Relaxed crystal structures

BaCa2H6 (P-62m), relaxed in r2SCAN:
{"group": "P-62m", "cell": {"a": 6.146, "c": 3.87}, "sites": [["Ba", "1b", 0, 0, 0.5], ["Ca", "2c", "1/3", "2/3", 0], ["H", "3f", 0.2786, 0, 0], ["H", "3g", 0.5586, 0, 0.5]]}

Ba3Ca4H12Cl2 (P-6), relaxed in r2SCAN:
{"group": "P-6", "cell": {"a": 9.982, "c": 3.859}, "sites": [["Ca", "1a", 0, 0, 0], ["Ba", "3j", 0.399, 0.2937, 0], ["Ca", "3k", 0.12, 0.4054, 0.5], ["Cl", "1c", "1/3", "2/3", 0], ["Cl", "1f", "2/3", "1/3", 0.5], ["H", "3j", 0.4191, 0.037, 0], ["H", "3j", 0.1341, 0.2673, 0], ["H", "3k", 0.3753, 0.4494, 0.5], ["H", "3k", 0.2018, 0.0876, 0.5]]}

Ba4Ca8H21F3 (P-62m), relaxed in r2SCAN:
{"group": "P-62m", "cell": {"a": 12.367, "c": 3.885}, "sites": [["Ba", "1b", 0, 0, 0.5], ["Ba", "3g", 0.5017, 0, 0.5], ["Ca", "2c", "1/3", "2/3", 0], ["Ca", "6j", 0.1673, 0.3361, 0], ["F", "3f", 0.1413, 0, 0], ["H", "3f", 0.6404, 0, 0], ["H", "6j", 0.1401, 0.5022, 0], ["H", "3g", 0.2882, 0, 0.5], ["H", "3g", 0.7786, 0, 0.5], ["H", "6k", 0.2797, 0.5, 0.5]]}

BaCa2H5F (P-62m), relaxed in r2SCAN:
{"group": "P-62m", "cell": {"a": 6.198, "c": 11.674}, "sites": [["Ba", "2e", 0, 0, 0.1708], ["Ba", "1b", 0, 0, 0.5], ["Ca", "2c", "1/3", "2/3", 0], ["Ca", "4h", "1/3", "2/3", 0.3346], ["F", "3f", 0.2818, 0, 0], ["H", "6i", 0.2797, 0, 0.3346], ["H", "6i", 0.5662, 0, 0.1729], ["H", "3g", 0.5611, 0, 0.5]]}

BaCa2H5F (P321), relaxed in r2SCAN:
{"group": "P321", "cell": {"a": 6.119, "c": 12.104}, "sites": [["Ba", "2c", 0, 0, 0.1741], ["Ba", "1b", 0, 0, 0.5], ["Ca", "2d", "1/3", "2/3", 0.0583], ["Ca", "2d", "1/3", "2/3", 0.3476], ["Ca", "2d", "1/3", "2/3", 0.6656], ["F", "3e", 0.2995, 0, 0], ["H", "6g", 0.2742, 0.0053, 0.3368], ["H", "6g", 0.5529, -0.0306, 0.1946], ["H", "3f", 0.5534, 0, 0.5]]}

Ba4Ca8H21F3 (P321), relaxed in r2SCAN:
{"group": "P321", "cell": {"a": 6.128, "c": 15.968}, "sites": [["Ba", "2c", 0, 0, 0.1316], ["Ba", "2c", 0, 0, 0.3781], ["Ca", "2d", "1/3", "2/3", 0.0437], ["Ca", "2d", "1/3", "2/3", 0.2627], ["Ca", "2d", "1/3", "2/3", 0.5025], ["Ca", "2d", "1/3", "2/3", 0.7461], ["F", "3e", 0.2994, 0, 0], ["H", "6g", 0.2747, 0.0054, 0.2549], ["H", "6g", 0.5531, -0.0312, 0.147], ["H", "6g", 0.5557, -0.0002, 0.3786], ["H", "3f", 0.2779, 0, 0.5]]}

Ba3Ca4H12Cl2 (P-6), relaxed in r2SCAN:
{"group": "P-6", "cell": {"a": 9.853, "c": 4.013}, "sites": [["Ca", "1a", 0, 0, 0], ["Ca", "3j", 0.4228, 0.3116, 0], ["Ba", "3k", 0.1148, 0.3844, 0.5], ["Cl", "1c", "1/3", "2/3", 0], ["Cl", "1f", "2/3", "1/3", 0.5], ["H", "3j", 0.4316, 0.0819, 0], ["H", "3j", 0.1694, 0.261, 0], ["H", "3k", 0.4035, 0.4267, 0.5], ["H", "3k", 0.1998, 0.1088, 0.5]]}

Ba3Ca4H12Br2 (P-6), relaxed in r2SCAN:
{"group": "P-6", "cell": {"a": 10.069, "c": 3.936}, "sites": [["Ca", "1a", 0, 0, 0], ["Ba", "3j", 0.3938, 0.2958, 0], ["Ca", "3k", 0.1118, 0.3974, 0.5], ["Br", "1c", "1/3", "2/3", 0], ["Br", "1f", "2/3", "1/3", 0.5], ["H", "3j", 0.4195, 0.0397, 0], ["H", "3j", 0.1282, 0.2634, 0], ["H", "3k", 0.371, 0.4456, 0.5], ["H", "3k", 0.2015, 0.0885, 0.5]]}

Ba3Ca4H12BrCl (P-6), relaxed in r2SCAN:
{"group": "P-6", "cell": {"a": 10.038, "c": 3.897}, "sites": [["Ca", "1a", 0, 0, 0], ["Ba", "3j", 0.3921, 0.2929, 0], ["Ca", "3k", 0.1172, 0.4059, 0.5], ["Cl", "1c", "1/3", "2/3", 0], ["Br", "1f", "2/3", "1/3", 0.5], ["H", "3j", 0.4214, 0.0377, 0], ["H", "3j", 0.1288, 0.2659, 0], ["H", "3k", 0.3712, 0.4484, 0.5], ["H", "3k", 0.2008, 0.0882, 0.5]]}

Ba3Ca4H12BrCl (P-6), relaxed in r2SCAN:
{"group": "P-6", "cell": {"a": 9.871, "c": 4.073}, "sites": [["Ca", "1a", 0, 0, 0], ["Ca", "3j", 0.4259, 0.3179, 0], ["Ba", "3k", 0.1102, 0.3748, 0.5], ["Br", "1c", "1/3", "2/3", 0], ["Cl", "1f", "2/3", "1/3", 0.5], ["H", "3j", 0.4286, 0.0851, 0], ["H", "3j", 0.1704, 0.2605, 0], ["H", "3k", 0.4057, 0.429, 0.5], ["H", "3k", 0.1946, 0.1116, 0.5]]}

Ba3Ca4H12BrCl (I4mm), relaxed in r2SCAN:
{"group": "I4mm", "cell": {"a": 4.087, "c": 44.535}, "sites": [["Ba", "2a", 0, 0, 0], ["Ca", "2a", 0, 0, 0.5679], ["Ca", "2a", 0, 0, 0.4321], ["Ca", "2a", 0, 0, 0.1272], ["Ca", "2a", 0, 0, 0.8728], ["Ba", "2a", 0, 0, 0.6935], ["Ba", "2a", 0, 0, 0.3062], ["Cl", "2a", 0, 0, 0.2199], ["Br", "2a", 0, 0, 0.7738], ["H", "4b", 0, 0.5, 0.0372], ["H", "4b", 0, 0.5, 0.0971], ["H", "4b", 0, 0.5, 0.1566], ["H", "4b", 0, 0.5, 0.962], ["H", "4b", 0, 0.5, 0.9021], ["H", "4b", 0, 0.5, 0.8426]]}
